Relaxed point defects in Lu2Sn2O7 (Fd-3m)

Each is one defect in a periodic cell, named by the atoms that it adds and removes. Nearby atoms may have rearranged, and its site needn't be the most stable one. Unless it was free, the lattice is the bulk crystal's, which may come from another functional.

O in place of one Sn atom (Lu16O57Sn15, charge -3, atomic moments summing to 0.9 μB), loosely relaxed in r2SCAN:
88
Lattice="0 10.2998 0 -10.2998 0 0 0 0 10.2998" pbc="T T T"
Lu -7.695 2.619 0.027
Sn -2.545 2.578 0.015
Lu -2.591 7.711 0.005
Sn -7.729 7.751 0.003
O -1.235 3.832 0.933
O -6.472 9.057 0.937
O -3.891 3.484 1.246
O -6.829 6.377 1.189
O -3.873 6.432 1.23
O -0.929 6.481 1.235
O -3.825 9.379 1.247
O -9.006 1.299 1.288
O -6.03 1.327 1.268
O -1.635 1.275 1.287
O -8.982 4.27 1.274
O -9.032 8.658 1.28
O -1.295 9.012 1.646
O -6.438 3.865 1.718
Sn -5.124 2.609 2.624
Lu -0.015 2.611 2.563
Sn -7.692 5.192 2.615
Sn -0.018 7.715 2.57
Lu -7.699 10.288 2.568
Sn -2.582 10.295 2.576
Lu -2.729 5.142 2.702
Lu -5.159 7.61 2.689
O -3.905 1.231 3.495
O -9.106 6.372 3.487
O -6.548 6.376 3.743
O -6.47 1.584 3.802
O -8.693 3.834 3.814
O -4.03 3.786 3.823
O -9.396 9.013 3.84
O -1.291 0.916 3.851
O -1.271 3.863 3.865
O -1.25 6.798 3.895
O -6.437 9.064 3.874
O -3.502 9.069 3.901
O -3.831 6.486 3.996
O -9.041 1.264 4.196
Sn -7.745 2.538 5.065
Lu -2.692 2.637 5.111
Lu -0.021 5.168 5.12
Lu -7.67 7.623 5.095
Sn -2.65 7.656 5.1
Lu -5.136 10.29 5.132
Sn -0.023 10.28 5.144
O -6.333 4.098 5.251
O -1.317 8.979 6.064
O -3.849 1.189 6.439
O -6.779 1.421 6.438
O -8.865 3.511 6.449
O -9.122 6.442 6.427
O -1.717 6.423 6.417
O -3.868 8.599 6.421
O -0.875 1.272 6.467
O -3.744 3.881 6.543
O -6.438 6.616 6.513
O -9.025 9.424 6.463
O -6.169 4.065 6.586
O -1.144 3.939 6.787
O -6.336 9.2 6.806
Sn -7.704 0.061 7.709
Sn -10.244 2.601 7.707
Sn -2.616 5.095 7.667
Sn -5.208 7.698 7.652
Lu -0.045 7.727 7.678
Lu -2.569 10.255 7.685
Lu -5.015 2.55 7.797
Lu -7.705 5.311 7.766
O -3.915 6.393 8.562
O -8.982 1.321 8.677
O -6.411 0.943 9.02
O -1.249 1.679 9.013
O -9.368 3.887 9.02
O -1.325 6.063 8.982
O -4.237 8.979 8.987
O -1.284 9.014 9.021
O -8.626 9.057 9.013
O -6.43 3.874 9.071
O -3.468 3.896 9.091
O -6.407 6.839 9.068
O -9.04 6.49 9.34
O -3.806 1.258 9.366
Lu -10.284 0.022 10.283
Lu -5.146 5.167 10.285
Sn -0.01 5.166 10.29
Sn -5.138 10.288 10.296

O in place of one Sn atom (Lu16O57Sn15, charge -5, atomic moments summing to 0.9 μB), loosely relaxed in r2SCAN:
88
Lattice="0 10.2998 0 -10.2998 0 0 0 0 10.2998" pbc="T T T"
Lu -7.71 2.588 0.006
O -1.256 3.793 0.903
O -6.504 9.041 0.904
O -3.919 3.49 1.196
O -6.808 6.382 1.199
O -3.884 6.416 1.246
O -0.955 6.434 1.248
O -3.865 9.347 1.249
O -9.027 1.271 1.269
O -6.039 1.294 1.293
O -1.706 1.255 1.252
O -9.005 4.261 1.29
O -9.045 8.592 1.254
O -1.288 9.011 1.633
O -6.458 3.842 1.693
Lu -7.713 0.007 2.588
Lu -10.294 2.587 2.583
Sn -5.116 2.617 2.613
Sn -7.685 5.182 2.613
Lu -5.167 7.616 2.647
Sn -0.039 7.699 2.571
Sn -2.599 10.261 2.571
Lu -2.685 5.141 2.652
O -3.917 1.202 3.487
O -9.103 6.378 3.487
O -1.255 0.906 3.791
O -6.456 1.696 3.84
O -8.604 3.838 3.836
O -3.977 3.784 3.777
O -6.521 6.324 3.778
O -3.807 6.5 3.846
O -9.396 9.04 3.794
O -1.228 3.855 3.851
O -1.294 6.795 3.889
O -3.503 9.013 3.894
O -6.444 9.073 3.853
O -9.002 1.29 4.259
Lu -2.686 2.658 5.136
Lu -7.644 7.616 5.138
Sn -0.028 10.272 5.134
Sn -7.685 2.614 5.181
Lu -0.028 5.161 5.16
Sn -2.712 7.59 5.197
Lu -5.135 10.273 5.16
O -1.33 8.969 6.032
O -6.523 3.78 6.324
O -6.807 1.201 6.38
O -0.954 1.249 6.433
O -3.883 1.252 6.414
O -9.103 3.49 6.375
O -9.05 6.416 6.413
O -3.903 6.397 6.392
O -1.423 6.427 6.425
O -3.872 8.877 6.428
O -9.052 9.347 6.436
O -3.808 3.853 6.493
O -6.448 6.494 6.494
O -1.293 3.891 6.793
O -6.409 9.008 6.793
Lu -5.162 2.654 7.614
Lu -7.648 5.14 7.615
Sn -2.712 5.199 7.585
Sn -5.101 7.588 7.586
Sn -0.039 2.573 7.697
Lu -0.036 7.671 7.668
Sn -7.727 10.262 7.697
Lu -2.629 10.267 7.669
O -9.045 1.256 8.59
O -3.873 6.427 8.873
O -6.505 0.904 9.041
O -1.289 1.636 9.009
O -9.395 3.797 9.038
O -3.504 3.891 9.006
O -1.331 6.033 8.967
O -6.41 6.794 9.006
O -8.663 9.012 9.01
O -4.268 8.969 8.968
O -1.306 8.994 8.991
O -6.446 3.854 9.072
O -3.864 1.249 9.344
O -9.05 6.436 9.345
Sn -2.6 2.573 10.259
Sn -0.028 5.136 10.269
Lu -5.136 5.161 10.269
Sn -7.727 7.7 10.26
Lu -2.63 7.671 10.262
Sn -5.164 10.272 10.271
Lu -0.025 10.273 10.271

Lu in place of one O atom (Lu17O55Sn16, charge +1), loosely relaxed in r2SCAN:
88
Lattice="0 10.2998 0 -10.2998 0 0 0 0 10.2998" pbc="T T T"
Sn -2.603 2.541 0.032
Lu -5.189 5.185 0.009
Lu -7.697 2.681 0.063
Sn -7.793 7.75 0.092
Lu -2.615 7.725 0.061
O -1.244 3.773 0.86
O -6.319 8.935 0.952
O -8.884 9.263 1.075
O -1.33 6.264 1.215
O -3.834 9.369 1.246
O -1.666 1.181 1.347
O -5.933 1.275 1.309
O -3.968 6.437 1.314
O -9.048 1.479 1.419
O -3.854 3.469 1.368
O -9.083 4.406 1.357
O -6.871 6.445 1.37
O -6.497 3.84 1.668
O -1.407 8.826 1.919
Sn -10.185 7.243 2.409
Lu -10.242 10.221 2.389
Lu -0.061 2.955 2.467
Lu -7.306 10.247 2.451
Sn -2.752 10.295 2.632
Sn -5.193 2.605 2.657
Sn -7.738 5.138 2.699
Lu -2.703 5.19 2.672
Lu -5.175 7.611 2.656
O -3.879 1.316 3.616
O -8.684 3.63 3.791
O -6.326 6.032 3.838
O -1.11 0.986 3.881
O -6.553 1.579 3.857
O -4.257 3.846 3.938
O -1.349 3.922 3.911
O -1.236 6.716 3.878
O -6.366 8.969 3.899
O -3.566 9.003 3.918
O -9.079 9.365 3.877
O -8.901 6.281 3.955
O -3.825 6.417 4.301
Sn -2.483 7.761 5.129
Lu -2.579 2.609 5.22
Sn -5.182 5.12 5.218
Lu -7.739 7.737 5.219
Lu -5.127 10.257 5.241
Sn -7.898 2.409 5.256
Lu -0.054 5.207 5.278
Sn -10.055 0.254 5.394
O -6.52 3.804 6.049
O -1.18 9.102 6.009
O -6.631 1.266 6.496
O -3.852 1.286 6.46
O -1.057 1.353 6.548
O -9.058 3.665 6.491
O -3.913 4.204 6.512
O -6.109 6.409 6.486
O -1.652 6.476 6.463
O -3.778 8.615 6.483
O -8.931 9.259 6.493
O -9.019 6.465 6.564
O -1.35 3.908 6.82
O -6.342 8.997 6.782
Lu -5.153 2.59 7.722
Sn -0.031 2.689 7.741
Lu -7.729 5.161 7.729
Lu -0.002 7.713 7.73
Sn -7.609 10.269 7.703
Lu -2.594 10.254 7.677
Sn -2.617 5.177 7.761
Sn -5.14 7.689 7.754
O -8.98 1.309 8.432
O -3.882 6.432 8.726
O -1.263 6.111 8.938
O -8.59 8.99 8.934
O -6.437 3.866 9.03
O -4.212 9.015 8.983
O -1.265 9.05 9.045
O -6.505 0.927 9.123
O -1.207 1.721 9.092
O -9.336 3.849 9.109
O -3.5 3.881 9.078
O -6.458 6.833 9.082
O -3.84 1.278 9.33
O -9.06 6.492 9.416
Lu -10.106 0.116 9.821
Sn -0.064 5.2 10.278
Sn -5.111 10.283 10.257

Lu in place of one O atom (Lu17O55Sn16, charge +3), loosely relaxed in r2SCAN:
88
Lattice="0 10.2998 0 -10.2998 0 0 0 0 10.2998" pbc="T T T"
Sn -7.673 7.782 0.068
O -1.239 3.894 0.872
O -6.403 9.242 1.117
O -1.544 1.355 1.217
O -3.785 3.689 1.188
O -9.042 4.26 1.215
O -3.681 9.524 1.217
O -8.946 1.293 1.279
O -0.984 6.441 1.259
O -3.892 6.489 1.294
O -6.802 6.442 1.357
O -8.933 8.54 1.431
O -6.496 3.8 1.484
O -1.144 9.023 1.598
Sn -5.084 2.634 2.326
Sn -2.294 0.033 2.54
Lu -10.298 2.666 2.474
Sn -7.767 5.069 2.546
Lu -2.521 5.162 2.488
Sn -0.018 7.626 2.588
Lu -5.277 7.27 2.728
Lu -8.123 10.169 2.702
Lu -5.153 10.166 2.707
O -3.682 1.36 3.343
O -9.055 6.332 3.539
O -6.402 1.458 3.629
O -8.614 3.691 3.745
O -4.31 3.833 3.787
O -1.3 3.87 3.808
O -1.382 6.802 3.825
O -3.545 9.081 3.798
O -1.144 0.976 3.851
O -6.513 5.924 3.911
O -6.432 8.93 3.945
O -9.473 8.91 3.963
O -8.931 1.14 4.333
O -3.93 6.424 4.261
Sn -7.672 2.505 5.091
Lu -2.618 2.576 5.062
Sn -2.628 7.746 5.128
Sn -5.163 5.079 5.179
Lu -0.057 5.126 5.161
Lu -7.826 7.661 5.212
Sn -0.017 10.286 5.248
Lu -5.276 10.143 5.606
O -6.408 3.759 6.048
O -1.38 9.048 6.072
O -8.986 3.496 6.349
O -6.801 1.216 6.432
O -3.894 1.278 6.382
O -0.984 1.316 6.431
O -3.829 4.199 6.401
O -1.664 6.476 6.397
O -9.077 6.42 6.453
O -6.102 6.392 6.482
O -3.929 8.611 6.453
O -9.054 9.335 6.543
O -1.273 3.917 6.744
O -6.513 8.963 6.952
Sn -0.001 2.633 7.64
Lu -2.522 0.087 7.71
Lu -5.101 2.667 7.695
Lu -7.747 5.172 7.703
Sn -2.562 5.19 7.682
Lu -0.058 7.712 7.747
Sn -7.766 0.03 7.806
Sn -5.164 7.694 7.796
O -9.043 1.359 8.614
O -3.829 6.472 8.675
O -9.37 3.933 8.94
O -6.436 3.923 8.949
O -1.239 1.702 8.978
O -3.497 3.917 8.956
O -1.273 6.128 8.956
O -4.312 9.086 9.045
O -1.3 9.068 9
O -6.497 1.09 9.077
O -6.409 6.824 9.115
O -3.785 1.385 9.183
O -8.614 9.128 9.182
O -8.987 6.523 9.377
Lu -10.298 0.098 10.207
Sn -5.084 0.25 10.244
Sn -2.531 2.639 10.234
Lu -7.869 2.719 10.155
Lu -5.1 5.175 10.205
Sn -0.002 5.232 10.24
Lu -2.615 7.813 10.294

Lu in place of one O atom (Lu17O55Sn16, charge +5), loosely relaxed in r2SCAN:
88
Lattice="0 10.2998 0 -10.2998 0 0 0 0 10.2998" pbc="T T T"
Sn -7.727 7.764 0.037
O -1.282 3.903 0.906
O -6.441 9.44 1.032
O -1.495 1.343 1.23
O -3.86 3.584 1.225
O -9.042 4.247 1.227
O -3.787 9.685 1.151
O -8.955 1.309 1.263
O -0.938 6.43 1.268
O -3.866 6.464 1.305
O -6.832 6.504 1.382
O -8.983 8.606 1.368
O -6.497 3.764 1.508
O -1.255 8.973 1.595
Sn -2.332 0.057 2.515
Lu -10.286 2.661 2.506
Sn -7.79 5.099 2.541
Lu -2.461 5.162 2.505
Sn -5.096 2.894 2.622
Sn -0.022 7.653 2.577
Lu -8.148 10.206 2.668
Lu -5.201 10.169 2.703
Lu -5.236 7.243 2.757
O -3.787 1.423 3.173
O -6.44 1.543 3.437
O -9.011 6.408 3.55
O -8.645 3.764 3.789
O -1.266 3.868 3.83
O -6.422 5.814 3.849
O -1.368 6.795 3.819
O -3.574 9.122 3.756
O -1.257 0.979 3.901
O -4.111 3.937 3.938
O -6.433 8.944 3.931
O -9.503 8.962 3.912
O -8.983 1.207 4.267
O -3.941 6.476 4.317
Sn -7.726 2.536 5.109
Sn -2.592 7.746 5.127
Lu -2.52 2.599 5.16
Lu -0.038 5.138 5.164
Lu -7.869 7.68 5.193
Sn -0.023 10.297 5.22
Sn -5.144 5.128 5.262
Lu -5.236 10.116 5.631
O -6.366 3.716 6.005
O -1.369 9.056 6.079
O -6.832 1.191 6.368
O -3.866 1.268 6.411
O -0.937 1.307 6.444
O -8.979 3.515 6.404
O -9.072 6.425 6.449
O -1.648 6.463 6.411
O -3.944 8.552 6.396
O -3.856 4.215 6.495
O -6.195 6.408 6.464
O -9.013 9.323 6.465
O -1.283 3.883 6.732
O -6.424 9.023 7.058
Lu -2.461 0.069 7.712
Sn -0.009 2.622 7.672
Lu -5.084 2.68 7.716
Lu -7.789 5.156 7.719
Sn -2.532 5.167 7.708
Sn -5.145 7.609 7.745
Lu -0.039 7.71 7.736
Sn -7.791 0.033 7.772
O -9.042 1.347 8.627
O -3.857 6.38 8.661
O -4.112 8.937 8.932
O -1.284 1.669 8.97
O -9.402 3.91 8.965
O -6.444 3.922 8.951
O -3.459 3.873 8.999
O -1.283 6.141 8.991
O -1.266 9.044 9.004
O -6.496 1.063 9.107
O -8.645 9.085 9.109
O -6.367 6.869 9.157
O -3.86 1.348 9.295
O -8.979 6.47 9.359
Sn -5.096 10.25 9.98
Lu -10.287 0.068 10.211
Lu -7.889 2.716 10.157
Lu -5.084 5.157 10.193
Sn -2.539 2.595 10.279
Sn -0.009 5.202 10.253
Lu -2.521 7.717 10.276

Lu in place of one O atom (Lu17O55Sn16, charge -1), loosely relaxed in r2SCAN:
88
Lattice="0 10.2998 0 -10.2998 0 0 0 0 10.2998" pbc="T T T"
Lu -2.606 7.691 0.011
Lu -5.19 5.108 0.058
Sn -2.607 2.378 0.185
Lu -7.767 2.526 0.229
Sn -7.924 7.688 0.187
O -0.521 1.555 0.921
O -8.746 9.806 0.916
O -1.453 3.926 1.008
O -6.38 8.848 1.009
O -1.157 6.401 1.214
O -3.901 9.135 1.215
O -3.91 6.386 1.288
O -5.847 1.205 1.388
O -3.964 3.528 1.361
O -9.097 4.462 1.393
O -6.764 6.334 1.362
O -1.221 9.074 1.527
O -6.552 3.747 1.76
O -8.588 1.721 2.237
Lu -10.146 0.16 2.369
Sn -2.835 0.203 2.359
Sn -10.094 7.47 2.357
Lu -0.015 3.042 2.517
Lu -7.265 10.287 2.517
Lu -2.653 5.186 2.602
Lu -5.115 7.645 2.599
Sn -5.168 2.591 2.719
Sn -7.707 5.132 2.72
O -1.139 1.138 3.775
O -3.911 1.344 3.761
O -8.956 6.394 3.755
O -1.196 6.878 3.772
O -3.424 9.103 3.774
O -9.165 9.161 3.768
O -4.227 3.918 3.916
O -1.356 3.988 3.947
O -6.383 6.073 3.92
O -6.312 8.946 3.944
O -6.466 1.578 4.008
O -8.722 3.839 4.011
O -3.834 6.465 4.272
Sn -2.485 7.815 5.058
Lu -2.577 2.579 5.177
Sn -5.163 5.135 5.221
Lu -0.004 5.18 5.243
Lu -7.719 7.723 5.175
Lu -5.12 10.296 5.244
Sn -10.074 0.227 5.342
Sn -7.88 2.421 5.304
O -1.187 9.113 5.978
O -6.498 3.801 6.065
O -1.084 1.363 6.428
O -1.685 6.464 6.405
O -3.836 8.613 6.405
O -8.937 9.215 6.426
O -3.884 1.318 6.491
O -3.932 4.192 6.529
O -8.979 6.416 6.486
O -6.105 6.366 6.53
O -6.696 1.249 6.616
O -9.048 3.604 6.62
O -1.325 3.917 6.808
O -6.384 8.972 6.808
Lu -0.019 7.644 7.666
Lu -2.653 10.277 7.665
Lu -5.143 2.588 7.785
Sn -0.119 2.609 7.762
Sn -2.627 5.132 7.762
Lu -7.708 5.157 7.782
Sn -5.167 7.672 7.763
Sn -7.691 10.179 7.761
O -9.158 1.141 8.36
O -3.918 6.381 8.713
O -1.502 1.571 8.898
O -1.292 6.07 8.941
O -8.728 8.797 8.9
O -1.384 8.914 8.889
O -4.229 9.008 8.94
O -6.515 3.784 9.129
O -3.446 3.796 9.106
O -6.503 6.853 9.107
O -6.681 0.796 9.265
O -4.015 1.262 9.335
O -9.507 3.609 9.274
O -9.036 6.28 9.327
Lu -0.011 10.291 9.774
Sn -0.111 5.13 10.278
Sn -5.17 10.187 10.281

Lu in place of one O atom (Lu17O55Sn16, charge -3), loosely relaxed in r2SCAN:
88
Lattice="0 10.2998 0 -10.2998 0 0 0 0 10.2998" pbc="T T T"
Lu -5.267 5.033 0.046
Sn -2.667 2.362 0.178
Sn -7.938 7.633 0.178
Lu -8.118 2.185 0.326
O -0.073 1.722 0.884
O -8.578 10.229 0.883
O -1.499 3.938 1.021
O -6.362 8.801 1.02
O -3.931 6.37 1.249
O -1.134 6.468 1.228
O -3.832 9.167 1.228
O -5.773 1.166 1.392
O -4.016 3.565 1.356
O -9.133 4.525 1.391
O -6.734 6.284 1.356
O -1.049 9.251 1.553
O -6.611 3.688 1.753
Sn -2.736 0.244 2.342
Sn -10.055 7.564 2.342
Lu -10.001 0.299 2.562
O -8.495 1.804 2.575
Lu -0.031 3.144 2.581
Lu -2.709 5.158 2.562
Lu -5.142 7.592 2.562
Lu -7.155 10.269 2.581
Sn -5.202 2.586 2.708
Sn -7.713 5.097 2.707
O -1.331 1.541 3.405
O -8.759 8.968 3.405
O -3.895 1.331 3.662
O -8.968 6.404 3.662
O -1.11 7.059 3.829
O -3.24 9.189 3.828
O -4.225 3.908 3.903
O -6.392 6.075 3.902
O -1.38 4.157 3.971
O -6.142 8.921 3.972
O -6.355 1.538 4.054
O -8.763 3.944 4.054
O -3.836 6.464 4.232
Lu -2.538 2.581 5.1
Lu -7.717 7.762 5.099
Sn -2.508 7.792 5.102
Sn -5.197 5.103 5.204
Lu -5.078 0.032 5.262
Sn -7.967 2.333 5.258
Lu -10.269 5.221 5.261
Sn -0.057 10.242 5.309
O -6.546 3.754 5.995
O -1.332 8.967 6.343
O -3.788 1.326 6.449
O -1.064 1.337 6.397
O -1.724 6.378 6.393
O -8.974 6.513 6.447
O -3.922 8.576 6.393
O -8.963 9.236 6.397
O -3.988 4.188 6.528
O -6.111 6.312 6.528
O -6.539 1.172 6.677
O -9.128 3.761 6.677
O -1.403 3.832 6.807
O -6.468 8.898 6.808
Lu -5.182 2.576 7.737
Sn -0.113 2.582 7.736
Lu -7.725 5.119 7.735
Sn -2.657 5.085 7.749
Sn -5.215 7.643 7.749
Lu -0.028 7.627 7.737
Sn -7.718 10.187 7.737
Lu -2.672 10.272 7.736
O -9.141 1.159 8.431
O -3.949 6.351 8.693
O -1.48 1.517 8.941
O -8.783 8.82 8.941
O -6.486 3.815 9.014
O -1.35 6.05 8.956
O -4.249 8.95 8.956
O -1.411 8.889 9.006
O -3.446 3.768 9.115
O -6.531 6.853 9.115
O -6.718 0.717 9.292
O -4.058 1.228 9.266
O -9.585 3.582 9.292
O -9.071 6.241 9.266
Lu -0.025 10.275 9.897
Lu -2.675 7.625 10.245
Sn -0.136 5.117 10.274
Sn -5.183 10.164 10.273

Lu in place of one O atom (Lu17O55Sn16, charge +2, atomic moments summing to 0.8 μB), loosely relaxed in r2SCAN:
88
Lattice="0 10.2998 0 -10.2998 0 0 0 0 10.2998" pbc="T T T"
Sn -2.592 2.547 0.035
Lu -7.649 2.657 0.017
Lu -2.601 7.726 0.047
Sn -7.754 7.732 0.054
O -1.274 3.836 0.876
O -6.382 8.995 0.917
O -1.177 6.35 1.237
O -9.06 8.961 1.204
O -5.949 1.281 1.302
O -9.071 4.408 1.344
O -3.925 6.433 1.312
O -3.857 9.364 1.268
O -1.652 1.198 1.368
O -9.016 1.396 1.371
O -3.852 3.46 1.36
O -6.861 6.478 1.386
O -6.49 3.848 1.648
O -1.415 8.844 1.979
Lu -0.045 2.984 2.441
Lu -10.272 10.29 2.415
Sn -10.214 7.361 2.5
Lu -7.324 10.243 2.452
Sn -2.779 0.006 2.65
Sn -5.198 2.609 2.648
Sn -7.722 5.141 2.675
Lu -2.689 5.177 2.662
Lu -5.162 7.609 2.667
O -3.908 1.324 3.626
O -6.586 1.584 3.825
O -8.695 3.676 3.801
O -8.939 6.351 3.832
O -1.165 0.956 3.914
O -4.255 3.871 3.905
O -1.332 3.904 3.89
O -6.371 6.048 3.874
O -1.257 6.723 3.897
O -6.385 8.974 3.888
O -3.584 9.007 3.934
O -9.176 9.27 3.875
O -3.841 6.426 4.289
Sn -2.503 7.762 5.147
Sn -7.896 2.414 5.238
Lu -2.571 2.588 5.217
Sn -5.178 5.117 5.211
Lu -7.721 7.731 5.224
Lu -5.13 10.253 5.243
Lu -0.053 5.191 5.263
Sn -10.07 0.224 5.411
O -6.518 3.803 6.038
O -1.186 9.087 6.034
O -6.641 1.266 6.47
O -3.849 1.275 6.459
O -9.052 3.649 6.479
O -3.901 4.196 6.495
O -9.014 6.449 6.518
O -6.096 6.403 6.492
O -1.649 6.475 6.472
O -3.785 8.625 6.494
O -8.932 9.242 6.527
O -1.055 1.351 6.558
O -1.332 3.912 6.808
O -6.348 8.99 6.788
Lu -5.14 2.589 7.706
Sn -0.022 2.687 7.74
Lu -7.712 5.148 7.708
Lu -0.02 7.696 7.713
Sn -7.6 10.283 7.705
Lu -2.591 10.252 7.688
Sn -2.612 5.169 7.753
Sn -5.131 7.688 7.757
O -8.978 1.309 8.44
O -3.873 6.426 8.721
O -6.419 3.871 9.014
O -1.286 6.106 8.967
O -4.204 9 9.007
O -1.252 9.045 9.049
O -8.542 9.066 9.019
O -6.469 0.964 9.094
O -1.186 1.725 9.111
O -9.326 3.852 9.1
O -3.498 3.874 9.071
O -6.435 6.807 9.078
O -3.811 1.268 9.333
O -9.057 6.515 9.385
Lu -10.112 0.112 9.838
Lu -5.143 5.165 10.288
Sn -0.036 5.208 10.262
Sn -5.103 10.296 10.255

Lu in place of one O atom (Lu17O55Sn16, charge +4, atomic moments summing to 0.7 μB), loosely relaxed in r2SCAN:
88
Lattice="0 10.2998 0 -10.2998 0 0 0 0 10.2998" pbc="T T T"
Sn -7.697 7.757 0.051
O -1.269 3.906 0.885
O -6.386 9.275 1.083
O -1.517 1.359 1.215
O -3.825 3.637 1.208
O -9.046 4.256 1.215
O -3.696 9.599 1.175
O -8.946 1.29 1.282
O -6.803 6.427 1.343
O -0.968 6.443 1.259
O -3.884 6.483 1.292
O -8.916 8.534 1.435
O -6.508 3.753 1.51
O -1.161 9.012 1.585
Sn -2.283 0.047 2.528
Lu -10.297 2.671 2.475
Sn -5.084 2.75 2.49
Sn -7.781 5.072 2.546
Lu -2.501 5.17 2.492
Sn -0.016 7.634 2.587
Lu -5.278 7.261 2.722
Lu -8.126 10.174 2.699
Lu -5.148 10.177 2.697
O -3.696 1.401 3.272
O -9.045 6.348 3.547
O -6.386 1.492 3.598
O -8.625 3.698 3.754
O -1.288 3.875 3.813
O -1.38 6.799 3.82
O -3.531 9.111 3.766
O -1.16 0.99 3.862
O -4.222 3.897 3.859
O -6.49 5.892 3.886
O -9.485 8.925 3.948
O -6.421 8.946 3.929
O -8.914 1.137 4.339
O -3.948 6.463 4.278
Sn -7.697 2.523 5.117
Lu -2.567 2.588 5.109
Sn -2.618 7.755 5.119
Sn -5.161 5.114 5.214
Lu -0.058 5.144 5.16
Lu -7.834 7.665 5.208
Sn -0.015 10.286 5.24
Lu -5.277 10.149 5.614
O -6.402 3.761 6.037
O -1.379 9.053 6.075
O -6.802 1.231 6.446
O -3.884 1.281 6.391
O -0.968 1.314 6.431
O -8.995 3.511 6.371
O -3.852 4.214 6.442
O -9.077 6.426 6.447
O -1.665 6.474 6.4
O -3.946 8.595 6.413
O -6.155 6.41 6.463
O -9.045 9.326 6.525
O -1.291 3.9 6.73
O -6.489 8.988 6.982
Lu -2.501 0.081 7.703
Sn -0.013 2.631 7.653
Lu -5.1 2.676 7.702
Lu -7.776 5.164 7.711
Sn -2.556 5.181 7.692
Lu -0.058 7.713 7.729
Sn -7.781 0.028 7.801
Sn -5.162 7.659 7.76
O -9.047 1.359 8.617
O -3.852 6.431 8.66
O -9.394 3.924 8.95
O -1.269 1.688 8.967
O -6.447 3.919 8.954
O -3.484 3.898 8.974
O -1.29 6.143 8.973
O -4.223 9.014 8.978
O -1.287 9.06 8.997
O -6.508 1.063 9.119
O -6.402 6.835 9.112
O -3.825 1.365 9.236
O -8.624 9.119 9.175
O -8.995 6.503 9.362
Sn -5.084 0.084 10.125
Lu -10.298 0.097 10.202
Lu -7.879 2.711 10.162
Lu -5.099 5.169 10.197
Sn -0.012 5.221 10.242
Sn -2.542 2.623 10.251
Lu -2.566 7.767 10.285

Lu in place of one O atom (Lu17O55Sn16, charge -2, atomic moments summing to 0.8 μB), loosely relaxed in r2SCAN:
88
Lattice="0 10.2998 0 -10.2998 0 0 0 0 10.2998" pbc="T T T"
Lu -5.26 5.04 0.03
Sn -2.681 2.37 0.172
Sn -7.929 7.618 0.172
Lu -8.111 2.19 0.344
O -0.075 1.713 0.889
O -8.587 10.226 0.889
O -1.502 3.922 1.017
O -6.378 8.798 1.017
O -3.927 6.373 1.235
O -1.138 6.451 1.233
O -3.848 9.162 1.232
O -4.029 3.565 1.344
O -6.735 6.271 1.344
O -5.795 1.149 1.412
O -9.15 4.503 1.411
O -1.075 9.225 1.531
O -6.634 3.665 1.747
Sn -2.763 0.246 2.337
Sn -10.054 7.538 2.337
Lu -10.032 0.268 2.55
O -8.522 1.777 2.608
Lu -0.043 3.118 2.59
Lu -2.714 5.156 2.55
Lu -5.143 7.587 2.55
Lu -7.182 10.256 2.589
Sn -5.211 2.59 2.703
Sn -7.71 5.089 2.702
O -1.314 1.436 3.493
O -8.864 8.986 3.493
O -3.913 1.343 3.664
O -8.956 6.387 3.664
O -1.099 7.025 3.827
O -3.275 9.199 3.827
O -4.239 3.917 3.89
O -6.382 6.06 3.89
O -1.4 4.119 3.966
O -6.18 8.901 3.966
O -6.383 1.542 4.068
O -8.758 3.917 4.068
O -3.819 6.48 4.228
Lu -2.582 2.589 5.118
Lu -7.71 7.718 5.117
Sn -2.48 7.82 5.081
Lu -5.073 -0.001 5.244
Sn -5.166 5.134 5.202
Lu -0.001 5.227 5.243
Sn -7.899 2.401 5.277
Sn -10.173 0.126 5.375
O -6.511 3.789 6.001
O -1.244 9.056 6.183
O -1.113 1.368 6.417
O -1.709 6.432 6.408
O -3.868 8.59 6.408
O -8.931 9.186 6.417
O -3.85 1.322 6.457
O -3.954 4.187 6.511
O -6.113 6.346 6.511
O -8.978 6.451 6.456
O -6.678 1.234 6.645
O -9.066 3.621 6.645
O -1.343 3.891 6.811
O -6.408 8.957 6.811
Sn -2.646 5.104 7.747
Lu -0.025 7.632 7.705
Sn -5.196 7.654 7.747
Lu -2.667 10.275 7.705
Lu -5.192 2.575 7.763
Sn -0.129 2.587 7.765
Lu -7.726 5.108 7.762
Sn -7.713 10.171 7.766
O -9.175 1.125 8.414
O -3.946 6.353 8.689
O -1.41 8.889 8.94
O -1.488 1.524 8.957
O -6.489 3.812 9.025
O -1.347 6.058 8.965
O -8.776 8.812 8.958
O -4.242 8.953 8.965
O -3.45 3.766 9.092
O -6.533 6.849 9.092
O -6.697 0.745 9.274
O -4.055 1.228 9.277
O -9.556 3.602 9.274
O -9.072 6.245 9.277
Lu -0.039 10.261 9.89
Lu -2.661 7.639 10.242
Sn -0.138 5.114 10.279
Sn -5.186 10.162 10.278
